Relaxed crystal structures

BaSrHfNbO6 (F-43m), relaxed in r2SCAN:
{"group": "F-43m", "cell": {"a": 8.217}, "sites": [["Ba", "4a", 0, 0, 0], ["Sr", "4b", 0.5, 0.5, 0.5], ["Hf", "4c", 0.25, 0.25, 0.25], ["Nb", "4d", 0.75, 0.75, 0.75], ["O", "24g", 0.5031, 0.25, 0.25]]}

Ba2PbHfO6 (R-3), relaxed in r2SCAN:
{"group": "R-3", "cell": {"a": 5.982, "c": 14.613}, "sites": [["Ba", "6c", 0, 0, 0.25], ["Hf", "3a", 0, 0, 0], ["Pb", "3b", 0, 0, 0.5], ["O", "18f", 0.1907, 0.326, 0.0816]]}

Ba2PdHfO6 (Fm-3m), relaxed in r2SCAN:
{"group": "Fm-3m", "cell": {"a": 8.168}, "sites": [["Ba", "8c", 0.25, 0.25, 0.25], ["Hf", "4a", 0, 0, 0], ["Pd", "4b", 0.5, 0.5, 0.5], ["O", "24e", 0.2531, 0, 0]]}

PbHfO4 (P2/c), relaxed in r2SCAN:
{"group": "P2/c", "cell": {"a": 4.956, "b": 5.885, "c": 5.348, "beta": 90.34}, "sites": [["Hf", "2e", 0, 0.1704, 0.25], ["Pb", "2f", 0.5, 0.6773, 0.25], ["O", "4g", 0.2197, 0.1005, 0.9293], ["O", "4g", 0.2657, 0.3894, 0.4152]]}

Pb2HfO6 (P42/mnm), relaxed in r2SCAN:
{"group": "P4_2/mnm", "cell": {"a": 4.929, "c": 10.046}, "sites": [["Hf", "2a", 0, 0, 0], ["Pb", "4e", 0, 0, 0.3343], ["O", "4f", 0.2991, 0.2991, 0], ["O", "8j", 0.3093, 0.3093, 0.3391]]}

PdHfO4 (P2/c), relaxed in r2SCAN:
{"group": "P2/c", "cell": {"a": 4.63, "b": 5.658, "c": 5.248, "beta": 87.84}, "sites": [["Hf", "2e", 0, 0.1619, 0.25], ["Pd", "2f", 0.5, 0.6425, 0.25], ["O", "4g", 0.2353, 0.1143, 0.9146], ["O", "4g", 0.2738, 0.3924, 0.4332]]}

PbCd2HfO6 (R3), relaxed in r2SCAN:
{"group": "R3", "cell": {"a": 5.599, "c": 15.009}, "sites": [["Cd", "3a", 0, 0, 0.362], ["Cd", "3a", 0, 0, 0.6354], ["Hf", "3a", 0, 0, 0.1449], ["Pb", "3a", 0, 0, 0.8503], ["O", "9b", 0.2947, 0.0128, 0.2413], ["O", "9b", 0.6809, 0.9667, 0.751]]}

CaPbCdHfO6 (R3), relaxed in r2SCAN:
{"group": "R3", "cell": {"a": 5.605, "c": 15.218}, "sites": [["Ca", "3a", 0, 0, 0.36], ["Cd", "3a", 0, 0, 0.6367], ["Hf", "3a", 0, 0, 0.146], ["Pb", "3a", 0, 0, 0.8501], ["O", "9b", 0.2953, 0.0129, 0.242], ["O", "9b", 0.6802, 0.9589, 0.7524]]}

PbCd2HfO6 (P21/c), relaxed in r2SCAN:
{"group": "P2_1/n", "cell": {"a": 5.569, "b": 5.707, "c": 8.095, "beta": 89.99}, "sites": [["Hf", "2c", 0, 0.5, 0], ["Pb", "2b", 0.5, 0, 0], ["Cd", "4e", 0.9907, 0.0474, 0.2509], ["O", "4e", 0.1177, 0.4387, 0.2438], ["O", "4e", 0.6911, 0.3152, 0.0596], ["O", "4e", 0.181, 0.1959, 0.9331]]}

Pb2HfO6 (Pbcn), relaxed in r2SCAN:
{"group": "Pbcn", "cell": {"a": 14.943, "b": 5.899, "c": 5.392}, "sites": [["Hf", "4c", 0, 0.1691, 0.25], ["Pb", "8d", 0.1654, 0.3212, 0.7465], ["O", "8d", 0.0893, 0.387, 0.4081], ["O", "8d", 0.0715, 0.1034, 0.9273], ["O", "8d", 0.2529, 0.0892, 0.5627]]}

Pb2HfO6 (Pbcn), relaxed in r2SCAN:
{"group": "Pbcn", "cell": {"a": 5.003, "b": 17.679, "c": 5.373}, "sites": [["Hf", "4c", 0, 0.394, 0.25], ["Pb", "4c", 0, 0.0599, 0.25], ["Pb", "4c", 0, 0.7277, 0.25], ["O", "8d", 0.2755, 0.1325, 0.4364], ["O", "8d", 0.2653, 0.4648, 0.4174], ["O", "8d", 0.2769, 0.8025, 0.4221]]}
